Relaxed structures from a DFT study of interstitial N next to interstitial N in GaN (P63mc)

They can include metastable forms and reference structures, such as a clean host or a free molecule. Learned potentials proposed many of the starting structures, and made any amorphous part.

A periodic cell (Ga150N152, charge +2), relaxed in DD-r2SCAN (18.4% exact exchange):
302
Lattice="15.8551 0 0 -7.9275 13.7309 0 0 0 15.4707" pbc="T T T"
Ga 12.463 1.832 0.006
Ga 4.756 4.595 0.003
Ga -1.697 4.767 0.006
Ga 7.911 10.06 0.003
Ga -3.124 12.788 0.009
N 0.839 1.346 0.139
Ga 3.403 1.867 0.056
Ga -6.258 12.596 0.056
N 0.727 1.411 1.394
N -0.409 2.067 1.736
N 6.396 1.838 1.941
N 9.498 1.843 1.94
N 12.595 1.852 1.94
N 1.575 4.545 1.94
N -1.648 4.643 1.94
N 4.75 4.576 1.946
N 7.915 4.587 1.941
N 11.069 4.594 1.937
N -3.189 7.33 1.94
N 0 7.314 1.94
N 3.17 7.318 1.942
N 6.334 7.327 1.941
N 9.498 7.328 1.941
N -4.736 10.019 1.941
N -1.573 10.054 1.943
N 1.594 10.064 1.94
N 4.76 10.073 1.942
N 7.925 10.075 1.946
N 0.019 12.812 1.943
N 3.178 12.82 1.94
N 6.364 12.84 1.94
N 3.33 1.823 1.974
N -6.256 12.682 1.974
N -3.137 12.796 1.956
Ga 4.89 0.887 2.617
Ga 7.951 0.906 2.591
Ga 11.043 0.91 2.598
Ga 14.107 0.892 2.611
Ga 3.185 3.662 2.606
Ga 6.345 3.667 2.584
Ga 9.492 3.67 2.58
Ga 12.638 3.688 2.585
Ga -0.061 3.813 2.611
Ga 1.59 6.412 2.577
Ga 4.757 6.41 2.582
Ga 7.917 6.413 2.58
Ga 11.08 6.421 2.58
Ga -1.609 6.459 2.598
Ga -3.152 9.138 2.591
Ga 0.015 9.149 2.579
Ga 9.51 9.149 2.584
Ga 3.175 9.151 2.579
Ga 6.34 9.152 2.582
Ga -4.665 11.799 2.617
Ga -1.546 11.877 2.586
Ga 1.597 11.889 2.579
Ga 4.755 11.893 2.577
Ga 7.934 11.888 2.606
Ga 1.974 0.691 2.684
N 1.612 0.9 4.519
N 4.775 0.903 4.546
N 7.932 0.91 4.53
N 11.094 0.915 4.532
N 14.263 0.92 4.517
N -0.008 3.665 4.517
N 3.169 3.655 4.537
N 6.338 3.658 4.525
N 9.506 3.663 4.521
N 12.677 3.666 4.522
N -1.588 6.412 4.532
N 1.586 6.398 4.518
N 4.756 6.405 4.523
N 7.923 6.41 4.522
N 11.094 6.413 4.521
N 0.007 9.149 4.52
N -3.164 9.152 4.53
N 3.175 9.151 4.52
N 6.343 9.156 4.523
N 9.514 9.158 4.525
N -4.737 11.89 4.546
N -1.572 11.892 4.527
N 1.593 11.896 4.52
N 4.764 11.904 4.518
N 7.932 11.905 4.537
Ga 0.002 1.829 5.137
Ga 3.203 1.837 5.191
Ga 6.359 1.834 5.177
Ga 9.509 1.836 5.167
Ga 12.669 1.841 5.171
Ga -1.602 4.585 5.171
Ga 1.588 4.579 5.171
Ga 4.761 4.581 5.166
Ga 7.923 4.582 5.159
Ga 11.084 4.585 5.157
Ga -3.178 7.324 5.167
Ga 0.004 7.324 5.16
Ga 3.173 7.322 5.157
Ga 6.339 7.324 5.16
Ga 9.506 7.325 5.159
Ga -4.751 10.053 5.177
Ga -1.575 10.062 5.164
Ga 1.591 10.066 5.157
Ga 4.758 10.068 5.157
Ga 7.926 10.062 5.166
Ga -6.332 12.784 5.191
Ga -3.148 12.802 5.183
Ga 0.011 12.81 5.164
Ga 3.172 12.811 5.16
Ga 6.341 12.812 5.171
N 0.006 1.827 7.083
N 3.172 1.826 7.119
N 6.342 1.832 7.113
N 9.51 1.835 7.104
N 12.685 1.832 7.106
N -1.586 4.575 7.106
N 1.582 4.572 7.108
N 4.753 4.576 7.105
N 7.922 4.58 7.1
N 11.09 4.581 7.095
N -3.176 7.323 7.104
N 0.001 7.322 7.099
N 3.169 7.322 7.098
N 6.338 7.325 7.102
N 9.507 7.326 7.1
N -4.758 10.068 7.113
N -1.583 10.067 7.103
N 1.587 10.068 7.098
N 4.757 10.071 7.098
N 7.926 10.072 7.105
N -6.338 12.816 7.119
N -3.166 12.812 7.119
N 0.003 12.814 7.103
N 3.172 12.814 7.099
N 6.345 12.821 7.108
Ga 4.764 0.911 7.749
Ga 7.929 0.912 7.738
Ga 11.092 0.913 7.73
Ga 14.272 0.92 7.739
Ga -0.003 3.657 7.739
Ga 3.173 3.663 7.744
Ga 6.341 3.665 7.741
Ga 9.506 3.666 7.734
Ga 12.672 3.668 7.727
Ga -1.587 6.415 7.73
Ga 1.585 6.411 7.733
Ga 4.754 6.41 7.737
Ga 7.922 6.41 7.735
Ga 11.091 6.411 7.734
Ga -3.168 9.154 7.738
Ga 0.004 9.153 7.734
Ga 3.171 9.153 7.732
Ga 6.339 9.155 7.737
Ga 9.509 9.152 7.741
Ga -4.75 11.895 7.749
Ga -1.577 11.895 7.741
Ga 1.588 11.897 7.734
Ga 4.753 11.898 7.733
Ga 7.927 11.897 7.744
Ga 1.584 0.916 7.751
N 1.577 0.92 9.705
N 4.753 0.915 9.692
N 7.922 0.913 9.678
N 11.087 0.914 9.669
N 14.268 0.923 9.694
N -0.007 3.658 9.694
N 3.17 3.657 9.687
N 6.336 3.665 9.682
N 9.503 3.667 9.676
N 12.667 3.671 9.664
N -1.59 6.418 9.669
N 1.584 6.41 9.675
N 4.752 6.408 9.681
N 7.921 6.411 9.679
N 11.089 6.413 9.676
N -3.172 9.159 9.678
N 0.001 9.154 9.676
N 3.171 9.154 9.675
N 6.34 9.158 9.681
N 9.507 9.157 9.682
N -4.758 11.903 9.692
N -1.583 11.898 9.681
N 1.586 11.898 9.676
N 4.754 11.9 9.675
N 7.93 11.903 9.687
Ga -0.006 1.834 10.334
Ga 3.174 1.831 10.319
Ga 6.344 1.835 10.309
Ga 9.503 1.836 10.3
Ga 12.66 1.843 10.283
Ga -1.609 4.591 10.283
Ga 1.59 4.585 10.299
Ga 4.755 4.581 10.315
Ga 7.92 4.583 10.311
Ga 11.083 4.586 10.307
Ga -3.181 7.329 10.3
Ga -0.001 7.327 10.305
Ga 3.169 7.326 10.31
Ga 6.337 7.326 10.31
Ga 9.504 7.326 10.311
Ga -4.76 10.065 10.309
Ga -1.583 10.068 10.309
Ga 1.586 10.069 10.308
Ga 4.752 10.069 10.31
Ga 7.924 10.068 10.315
Ga -6.341 12.812 10.319
Ga -3.164 12.811 10.312
Ga 0.002 12.814 10.309
Ga 3.167 12.815 10.305
Ga 6.337 12.807 10.299
N 9.493 1.841 12.242
N 12.64 1.852 12.223
N -1.626 4.604 12.223
N 1.596 4.587 12.246
N -3.191 7.335 12.242
N 6.338 12.801 12.246
N -0.014 1.838 12.341
N 3.171 1.823 12.284
N 6.341 1.836 12.252
N 4.747 4.576 12.264
N 7.914 4.584 12.256
N 11.078 4.589 12.255
N -0.002 7.324 12.251
N 3.168 7.326 12.255
N 6.334 7.328 12.256
N 9.5 7.331 12.256
N -4.762 10.067 12.252
N -1.583 10.067 12.253
N 1.586 10.069 12.252
N 4.752 10.07 12.255
N 7.924 10.078 12.264
N -6.336 12.819 12.284
N -3.162 12.81 12.258
N 0.003 12.814 12.253
N 3.169 12.816 12.251
Ga 14.188 0.894 12.812
Ga -0.022 3.742 12.812
Ga 1.597 0.909 12.868
Ga 4.78 0.904 12.878
Ga 7.923 0.912 12.877
Ga 11.062 0.916 12.864
Ga 3.169 3.663 12.891
Ga 6.337 3.664 12.888
Ga 9.495 3.667 12.882
Ga 12.657 3.677 12.869
Ga -1.605 6.439 12.864
Ga 1.585 6.421 12.887
Ga 4.751 6.412 12.886
Ga 7.917 6.413 12.887
Ga 11.084 6.42 12.882
Ga -3.171 9.159 12.877
Ga 0.003 9.156 12.884
Ga 3.169 9.155 12.887
Ga 6.335 9.156 12.886
Ga 9.508 9.157 12.888
Ga -4.735 11.885 12.878
Ga -1.573 11.893 12.888
Ga 1.585 11.896 12.884
Ga 4.745 11.893 12.887
Ga 7.925 11.901 12.891
N 13.999 0.885 14.745
N -0.11 3.911 14.745
N 4.836 0.882 14.824
N 7.921 0.9 14.82
N 10.986 0.894 14.808
N 6.328 3.661 14.838
N 9.491 3.667 14.831
N 12.668 3.67 14.838
N 1.585 6.41 14.836
N 4.749 6.409 14.833
N 7.914 6.415 14.832
N 11.083 6.424 14.831
N -1.624 6.515 14.808
N -3.161 9.167 14.82
N 0.011 9.158 14.829
N 3.173 9.152 14.833
N 6.337 9.159 14.833
N 9.507 9.166 14.838
N -4.688 11.847 14.824
N -1.56 11.885 14.833
N 1.588 11.888 14.829
N 4.755 11.899 14.836
N 1.834 0.772 14.944
N 3.152 3.64 14.85
N 7.936 11.927 14.851
Ga -0.769 2.274 15.234
Ga 6.391 1.833 15.469
Ga 9.455 1.84 15.469
Ga 1.569 4.587 15.467
Ga 7.911 4.591 15.469
Ga 11.056 4.601 15.467
Ga 0.003 7.342 15.463
Ga 3.169 7.328 15.467
Ga 6.333 7.328 15.469
Ga 9.492 7.33 15.469
Ga -3.208 7.368 15.469
Ga -4.734 10.026 15.469
Ga -1.571 10.061 15.467
Ga 1.591 10.066 15.466
Ga 4.751 10.068 15.467
Ga 0.014 12.807 15.467
Ga 3.156 12.803 15.463
Ga 6.325 12.824 15.467

A periodic cell (Ga150N152, charge +1, net moment 1 μB), relaxed in DD-r2SCAN (18.4% exact exchange):
302
Lattice="15.8551 0 0 -7.9275 13.7309 0 0 0 15.4707" pbc="T T T"
Ga 6.332 1.842 -0.001
Ga -0.128 2.023 0.002
Ga -1.628 4.63 -0.001
Ga 7.915 4.584 -0.001
Ga 11.074 4.59 -0.001
Ga -3.155 7.295 0.001
Ga 9.497 7.325 0.006
Ga -1.544 10.044 0.008
Ga 7.924 10.099 0.003
Ga -2.972 12.828 0.035
Ga 0.049 12.817 -0.001
Ga 6.15 12.828 0.004
Ga -4.686 9.91 0.06
N -5.379 12.531 0.155
N -5.675 12.279 1.436
N -6.785 13.058 1.759
N 3.158 1.796 1.933
N 6.331 1.826 1.944
N 9.496 1.841 1.942
N -0.073 1.903 1.938
N 12.646 1.851 1.938
N -1.605 4.581 1.941
N 1.585 4.566 1.939
N 4.753 4.57 1.941
N 7.916 4.58 1.942
N 11.079 4.583 1.943
N -3.142 7.258 1.944
N 0.016 7.304 1.944
N 3.18 7.316 1.941
N 6.344 7.326 1.943
N 9.507 7.326 1.949
N 1.608 10.064 1.944
N 4.762 10.072 1.942
N 7.944 10.093 1.947
N 0.054 12.819 1.943
N 3.149 12.827 1.941
N 6.229 12.84 1.94
N -4.641 9.894 1.99
N -1.541 10.041 1.957
N -3.009 12.792 1.967
Ga 4.761 0.894 2.588
Ga 7.924 0.916 2.58
Ga 11.074 0.924 2.579
Ga 14.22 0.942 2.578
Ga 1.52 1.035 2.587
Ga -0.024 3.706 2.594
Ga 3.173 3.652 2.569
Ga 6.338 3.658 2.578
Ga 9.5 3.667 2.579
Ga 12.663 3.676 2.579
Ga -1.563 6.386 2.592
Ga 1.603 6.398 2.577
Ga 4.762 6.402 2.577
Ga 7.925 6.407 2.58
Ga 11.096 6.406 2.582
Ga -3.069 9.041 2.62
Ga 0.043 9.128 2.585
Ga 3.185 9.142 2.578
Ga 6.346 9.152 2.576
Ga 9.531 9.151 2.597
Ga -1.463 11.868 2.61
Ga 1.605 11.89 2.591
Ga 4.696 11.896 2.596
Ga 7.77 11.897 2.593
Ga -4.4 11.671 2.661
N 1.577 0.918 4.511
N 4.753 0.904 4.528
N 7.923 0.91 4.524
N 11.089 0.916 4.522
N 14.259 0.919 4.52
N 3.171 3.65 4.514
N -0.002 3.665 4.531
N 6.34 3.656 4.521
N 9.507 3.663 4.523
N 12.678 3.667 4.522
N -1.576 6.402 4.533
N 1.595 6.4 4.52
N 4.761 6.403 4.52
N 7.928 6.408 4.524
N 11.1 6.411 4.527
N 0.018 9.142 4.529
N 3.18 9.148 4.522
N 6.349 9.156 4.52
N 9.517 9.157 4.536
N -4.728 11.877 4.519
N -1.563 11.883 4.545
N 1.591 11.893 4.531
N 4.748 11.898 4.533
N 7.916 11.903 4.514
N -3.142 9.135 4.554
Ga -6.338 12.81 5.124
Ga -0.013 1.834 5.162
Ga 3.171 1.826 5.16
Ga 6.341 1.83 5.158
Ga 9.506 1.834 5.157
Ga 12.67 1.837 5.154
Ga -1.591 4.575 5.166
Ga 1.591 4.574 5.156
Ga 4.756 4.573 5.153
Ga 7.923 4.577 5.158
Ga 11.09 4.579 5.158
Ga -3.163 7.304 5.179
Ga 0.012 7.313 5.164
Ga 3.177 7.318 5.157
Ga 6.343 7.322 5.156
Ga 9.511 7.319 5.163
Ga -4.742 10.037 5.183
Ga -1.56 10.054 5.182
Ga 1.598 10.062 5.164
Ga 4.759 10.065 5.159
Ga 7.929 10.069 5.163
Ga -3.143 12.814 5.18
Ga 0.015 12.816 5.174
Ga 3.166 12.82 5.166
Ga 6.329 12.823 5.165
N -0.001 1.829 7.101
N 3.168 1.825 7.102
N 6.338 1.829 7.101
N 9.506 1.834 7.1
N 12.674 1.835 7.094
N -1.591 4.576 7.104
N 1.587 4.575 7.096
N 4.755 4.575 7.096
N 7.922 4.579 7.102
N 11.091 4.58 7.101
N -3.172 7.319 7.116
N 0.004 7.319 7.105
N 3.173 7.321 7.099
N 6.342 7.325 7.099
N 9.511 7.325 7.105
N -4.751 10.067 7.116
N -1.578 10.065 7.12
N 1.59 10.067 7.105
N 4.758 10.068 7.1
N 7.93 10.074 7.106
N -6.335 12.811 7.077
N -3.168 12.809 7.113
N 0.002 12.816 7.112
N 3.168 12.819 7.104
N 6.342 12.816 7.103
Ga 1.583 0.908 7.733
Ga 4.757 0.914 7.738
Ga 7.925 0.918 7.738
Ga 11.091 0.92 7.733
Ga 14.257 0.921 7.723
Ga -0.001 3.667 7.726
Ga 3.171 3.661 7.729
Ga 6.339 3.662 7.734
Ga 9.507 3.664 7.735
Ga 12.675 3.665 7.733
Ga -1.582 6.407 7.739
Ga 1.59 6.405 7.734
Ga 4.758 6.406 7.732
Ga 7.925 6.409 7.737
Ga 11.094 6.407 7.741
Ga -3.164 9.149 7.748
Ga 0.01 9.148 7.742
Ga 3.175 9.15 7.735
Ga 6.342 9.154 7.733
Ga 9.514 9.152 7.741
Ga -4.758 11.9 7.744
Ga -1.579 11.896 7.747
Ga 1.587 11.897 7.738
Ga 4.752 11.898 7.73
Ga 7.932 11.906 7.735
N 1.577 0.913 9.687
N 4.755 0.911 9.681
N 7.921 0.919 9.68
N 11.088 0.921 9.675
N 14.25 0.925 9.659
N -0.005 3.675 9.665
N 3.169 3.664 9.671
N 6.337 3.662 9.679
N 9.505 3.666 9.678
N 12.673 3.668 9.675
N -1.587 6.414 9.679
N 1.587 6.408 9.677
N 4.757 6.409 9.676
N 7.925 6.413 9.681
N 11.092 6.413 9.683
N -3.172 9.158 9.69
N 0.004 9.152 9.683
N 3.173 9.153 9.678
N 6.341 9.156 9.675
N 9.516 9.159 9.685
N -4.763 11.905 9.696
N -1.588 11.899 9.689
N 1.582 11.898 9.678
N 4.747 11.9 9.67
N 7.929 11.91 9.691
Ga -0.025 1.846 10.278
Ga 3.175 1.838 10.296
Ga 6.339 1.833 10.314
Ga 9.504 1.837 10.311
Ga 12.668 1.84 10.306
Ga -1.596 4.584 10.301
Ga 1.584 4.579 10.305
Ga 4.754 4.58 10.31
Ga 7.921 4.581 10.311
Ga 11.089 4.582 10.312
Ga -3.175 7.323 10.311
Ga 0.003 7.322 10.311
Ga 3.172 7.323 10.31
Ga 6.339 7.326 10.312
Ga 9.509 7.327 10.318
Ga -4.755 10.07 10.323
Ga -1.58 10.066 10.315
Ga 1.589 10.068 10.311
Ga 4.755 10.07 10.307
Ga 7.925 10.066 10.302
Ga -6.342 12.819 10.338
Ga -3.169 12.815 10.321
Ga 0.001 12.819 10.309
Ga 3.162 12.822 10.302
Ga 6.323 12.829 10.285
N 3.18 1.842 12.24
N -0.049 1.864 12.211
N -1.608 4.592 12.241
N 7.926 10.064 12.248
N 0.003 12.822 12.25
N 3.154 12.827 12.243
N 6.303 12.84 12.224
N 6.333 1.831 12.26
N 9.498 1.84 12.255
N 12.659 1.846 12.252
N 1.583 4.578 12.25
N 4.752 4.581 12.255
N 7.918 4.584 12.256
N 11.083 4.588 12.256
N -3.178 7.324 12.252
N 0.002 7.322 12.254
N 3.172 7.324 12.254
N 6.338 7.329 12.257
N 9.508 7.336 12.265
N -4.75 10.075 12.278
N -1.577 10.064 12.258
N 1.59 10.069 12.254
N 4.757 10.073 12.252
N -6.346 12.828 12.334
N -3.167 12.808 12.275
Ga 1.555 1.001 12.81
Ga 7.86 11.89 12.825
Ga 4.753 0.914 12.889
Ga 7.92 0.918 12.889
Ga 11.079 0.923 12.883
Ga 14.241 0.935 12.87
Ga -0.022 3.693 12.866
Ga 3.17 3.671 12.891
Ga 6.336 3.665 12.887
Ga 9.501 3.669 12.888
Ga 12.668 3.677 12.883
Ga -1.588 6.416 12.88
Ga 1.588 6.409 12.886
Ga 4.756 6.41 12.889
Ga 7.922 6.413 12.889
Ga 11.092 6.416 12.892
Ga -3.155 9.144 12.889
Ga 0.011 9.148 12.891
Ga 3.173 9.152 12.887
Ga 6.337 9.155 12.893
Ga 9.514 9.163 12.899
Ga -4.738 11.893 12.907
Ga -1.562 11.891 12.883
Ga 1.583 11.899 12.88
Ga 4.727 11.905 12.868
N 1.442 1.211 14.721
N 4.741 0.895 14.841
N 7.914 0.916 14.837
N 11.07 0.923 14.831
N 14.233 0.938 14.833
N 3.171 3.659 14.837
N 6.334 3.663 14.833
N 9.497 3.671 14.833
N 12.661 3.684 14.831
N -0.05 3.781 14.807
N -1.581 6.428 14.821
N 1.598 6.411 14.83
N 4.761 6.408 14.834
N 7.922 6.414 14.835
N 11.09 6.423 14.84
N -3.112 9.107 14.83
N 0.027 9.139 14.834
N 3.178 9.144 14.831
N 6.347 9.162 14.84
N -1.488 11.867 14.823
N 1.588 11.887 14.821
N 4.66 11.886 14.81
N 7.69 11.893 14.752
N 9.518 9.18 14.854
N -4.486 11.739 14.918
Ga -7.031 13.261 15.257
Ga 3.138 1.814 15.457
Ga 9.491 1.846 15.469
Ga 12.634 1.859 15.467
Ga 1.586 4.589 15.461
Ga 4.751 4.578 15.467
Ga 0.013 7.315 15.467
Ga 3.178 7.32 15.466
Ga 6.339 7.329 15.469
Ga 1.6 10.062 15.467
Ga 4.748 10.064 15.465
Ga 3.123 12.825 15.469

A periodic cell (Ga150N152), relaxed in DD-r2SCAN (18.4% exact exchange):
302
Lattice="15.8551 0 0 -7.9275 13.7309 0 0 0 15.4707" pbc="T T T"
Ga 9.497 1.832 0
Ga 7.918 4.576 -0.001
Ga 9.506 7.324 0.001
Ga -1.582 10.075 0.007
Ga 1.59 10.07 0
Ga -0.007 12.811 0.003
Ga 6.327 12.83 0.002
Ga -3.218 12.811 0.063
N -4.996 13.302 0.896
N 6.332 1.826 1.946
N 9.501 1.839 1.945
N 12.653 1.847 1.939
N -0.101 1.945 1.916
N -1.621 4.609 1.935
N 1.58 4.584 1.94
N 4.757 4.579 1.941
N 7.921 4.58 1.944
N 11.082 4.584 1.942
N -3.167 7.298 1.937
N 0.011 7.309 1.942
N 3.18 7.32 1.942
N 6.345 7.321 1.941
N 9.512 7.335 1.948
N -4.696 10.021 1.946
N 1.608 10.062 1.948
N 4.764 10.068 1.946
N 7.935 10.074 1.946
N -5.541 12.798 1.867
N 0.09 12.817 1.945
N 3.172 12.825 1.938
N 6.26 12.827 1.946
N -6.859 13.069 1.947
N 3.136 1.84 1.966
N -1.54 10.035 1.96
N -2.908 12.752 2.062
Ga 4.764 0.878 2.593
Ga 7.925 0.911 2.577
Ga 11.082 0.921 2.575
Ga 14.232 0.931 2.568
Ga 1.451 1.129 2.633
Ga -0.04 3.736 2.576
Ga 3.173 3.676 2.574
Ga 6.338 3.655 2.573
Ga 9.503 3.664 2.576
Ga 12.667 3.673 2.572
Ga -1.583 6.414 2.579
Ga 1.597 6.407 2.575
Ga 4.762 6.404 2.575
Ga 7.929 6.409 2.576
Ga 11.093 6.408 2.576
Ga -3.115 9.093 2.58
Ga 0.038 9.127 2.584
Ga 3.186 9.144 2.579
Ga 6.344 9.142 2.575
Ga 9.532 9.166 2.587
Ga -1.399 11.85 2.642
Ga 1.631 11.892 2.585
Ga 4.72 11.898 2.583
Ga 7.769 11.857 2.648
Ga -4.323 11.692 2.786
N 1.574 0.936 4.544
N 4.757 0.907 4.542
N 7.93 0.908 4.526
N 11.094 0.914 4.521
N 14.264 0.917 4.518
N -0.006 3.672 4.522
N 3.173 3.663 4.522
N 6.343 3.658 4.52
N 9.511 3.661 4.522
N 12.68 3.665 4.518
N -1.579 6.41 4.524
N 1.594 6.405 4.521
N 4.761 6.405 4.52
N 7.929 6.406 4.521
N 11.101 6.407 4.522
N -3.154 9.145 4.531
N 0.021 9.14 4.53
N 3.182 9.148 4.525
N 6.348 9.148 4.521
N 9.523 9.153 4.533
N 1.606 11.891 4.531
N 4.756 11.896 4.529
N -4.703 11.865 4.626
N -1.53 11.874 4.584
N 7.91 11.879 4.569
Ga 12.675 1.835 5.15
Ga -6.338 12.811 5.13
Ga -0.022 1.845 5.174
Ga 3.178 1.835 5.161
Ga 6.348 1.831 5.157
Ga 9.511 1.832 5.157
Ga -1.593 4.582 5.158
Ga 1.588 4.578 5.153
Ga 4.76 4.576 5.154
Ga 7.926 4.575 5.155
Ga 11.094 4.576 5.156
Ga -3.166 7.312 5.163
Ga 0.011 7.314 5.162
Ga 3.178 7.319 5.158
Ga 6.343 7.318 5.156
Ga 9.513 7.315 5.155
Ga -4.744 10.024 5.214
Ga -1.56 10.045 5.183
Ga 7.929 10.05 5.178
Ga 1.6 10.063 5.165
Ga 4.762 10.065 5.159
Ga -3.11 12.819 5.206
Ga 0.037 12.816 5.186
Ga 3.178 12.817 5.166
Ga 6.329 12.821 5.172
N -0.009 1.837 7.107
N 3.174 1.832 7.102
N 6.349 1.833 7.1
N 9.512 1.832 7.101
N 12.676 1.835 7.093
N -1.592 4.58 7.098
N 1.586 4.579 7.095
N 4.759 4.577 7.097
N 7.926 4.576 7.099
N 11.095 4.577 7.099
N -3.17 7.317 7.103
N 0.004 7.319 7.105
N 3.174 7.321 7.102
N 6.343 7.321 7.1
N 9.512 7.316 7.098
N -4.751 10.051 7.137
N -1.576 10.057 7.119
N 1.592 10.067 7.109
N 4.759 10.067 7.102
N 7.929 10.06 7.113
N -6.337 12.814 7.083
N -3.15 12.814 7.132
N 0.016 12.818 7.122
N 3.174 12.817 7.107
N 6.338 12.818 7.108
Ga 1.585 0.916 7.719
Ga 4.765 0.922 7.734
Ga 7.931 0.918 7.744
Ga 11.095 0.918 7.736
Ga 14.256 0.919 7.727
Ga -0.002 3.673 7.727
Ga 3.172 3.667 7.727
Ga 6.342 3.662 7.735
Ga 9.51 3.662 7.735
Ga 12.679 3.663 7.732
Ga -1.584 6.407 7.738
Ga 1.59 6.407 7.737
Ga 4.758 6.406 7.736
Ga 7.926 6.404 7.736
Ga 11.097 6.405 7.737
Ga -3.157 9.141 7.75
Ga 0.011 9.147 7.747
Ga 6.339 9.148 7.739
Ga 9.508 9.139 7.743
Ga 3.175 9.151 7.739
Ga -4.752 11.899 7.728
Ga -1.565 11.891 7.747
Ga 1.595 11.897 7.749
Ga 4.754 11.897 7.738
Ga 7.929 11.9 7.722
N 1.579 0.926 9.663
N 4.762 0.921 9.667
N 7.925 0.915 9.685
N 11.091 0.917 9.679
N 14.251 0.919 9.661
N -0.006 3.68 9.663
N 3.17 3.673 9.666
N 6.339 3.663 9.678
N 9.508 3.662 9.679
N 12.678 3.665 9.675
N -1.587 6.412 9.679
N 1.586 6.411 9.679
N 4.756 6.409 9.679
N 7.924 6.406 9.68
N 11.096 6.409 9.68
N -3.161 9.147 9.682
N 9.505 9.144 9.675
N 0.004 9.153 9.688
N 3.172 9.153 9.682
N 6.336 9.151 9.679
N -4.758 11.899 9.672
N -1.576 11.894 9.682
N 1.586 11.898 9.689
N 4.749 11.897 9.678
N 7.92 11.9 9.666
Ga -0.023 1.847 10.267
Ga 3.179 1.842 10.281
Ga 6.341 1.833 10.317
Ga 9.507 1.832 10.317
Ga 12.673 1.836 10.311
Ga -1.593 4.583 10.308
Ga 1.584 4.58 10.308
Ga 4.755 4.579 10.313
Ga 7.923 4.577 10.315
Ga 11.092 4.578 10.313
Ga -3.173 7.321 10.318
Ga 0 7.323 10.317
Ga 3.171 7.324 10.315
Ga 6.34 7.322 10.316
Ga 9.509 7.318 10.318
Ga -4.757 10.054 10.282
Ga -1.582 10.069 10.323
Ga 1.588 10.068 10.321
Ga 4.754 10.069 10.316
Ga 7.924 10.065 10.298
Ga -6.349 12.821 10.284
Ga -3.161 12.82 10.289
Ga 0 12.815 10.324
Ga 3.168 12.818 10.317
Ga 6.331 12.821 10.292
N -0.052 1.867 12.193
N 3.185 1.85 12.212
N -1.603 4.591 12.248
N -4.759 10.037 12.209
N 7.924 10.062 12.24
N -6.36 12.835 12.23
N -3.161 12.823 12.22
N 6.32 12.828 12.233
N 6.338 1.832 12.256
N 9.502 1.833 12.26
N 12.666 1.838 12.253
N 1.582 4.58 12.251
N 4.753 4.581 12.257
N 7.92 4.578 12.258
N 11.087 4.581 12.256
N -3.177 7.324 12.259
N -0.002 7.326 12.259
N 3.17 7.326 12.258
N 6.339 7.325 12.26
N 9.505 7.322 12.26
N -1.587 10.073 12.264
N 1.585 10.069 12.262
N 4.756 10.072 12.259
N -0.006 12.815 12.266
N 3.163 12.819 12.259
Ga 1.558 0.991 12.76
Ga -4.742 11.877 12.781
Ga 7.895 11.895 12.827
Ga 4.749 0.912 12.886
Ga 7.918 0.915 12.897
Ga 11.086 0.919 12.891
Ga 14.254 0.926 12.874
Ga -0.016 3.681 12.875
Ga 3.168 3.664 12.891
Ga 6.335 3.66 12.893
Ga 9.504 3.663 12.892
Ga 12.673 3.669 12.887
Ga -1.591 6.416 12.888
Ga 1.584 6.41 12.89
Ga 4.754 6.409 12.892
Ga 7.923 6.407 12.894
Ga 11.092 6.41 12.892
Ga -3.173 9.155 12.889
Ga -0.002 9.157 12.897
Ga 3.17 9.155 12.894
Ga 6.34 9.155 12.892
Ga 9.513 9.155 12.885
Ga -1.598 11.905 12.908
Ga 1.579 11.9 12.894
Ga 4.747 11.904 12.889
N 1.502 1.071 14.66
N -4.769 11.813 14.667
N 4.75 0.917 14.822
N 7.917 0.913 14.841
N 11.083 0.919 14.835
N 14.243 0.925 14.823
N -0.028 3.709 14.817
N 3.164 3.662 14.837
N 6.336 3.661 14.837
N 9.503 3.663 14.836
N 12.67 3.671 14.832
N -1.591 6.424 14.83
N 1.587 6.414 14.833
N 4.758 6.41 14.836
N 7.923 6.407 14.838
N 11.091 6.411 14.837
N 9.506 9.149 14.836
N -3.166 9.15 14.836
N 0.004 9.156 14.84
N 3.176 9.155 14.838
N 6.348 9.163 14.838
N 1.582 11.898 14.835
N 4.749 11.904 14.831
N 7.888 11.906 14.778
N -1.599 11.903 14.851
Ga -6.399 12.938 15.073
Ga -0.047 1.882 15.436
Ga -4.757 10.072 15.444
Ga 3.133 1.803 15.454
Ga 6.323 1.825 15.465
Ga 12.661 1.84 15.464
Ga -1.607 4.601 15.461
Ga 1.579 4.581 15.46
Ga 4.749 4.574 15.465
Ga 11.084 4.581 15.468
Ga -3.176 7.326 15.462
Ga 0.001 7.326 15.466
Ga 3.173 7.324 15.467
Ga 6.342 7.327 15.466
Ga 4.759 10.075 15.468
Ga 7.937 10.089 15.462
Ga 3.163 12.818 15.465
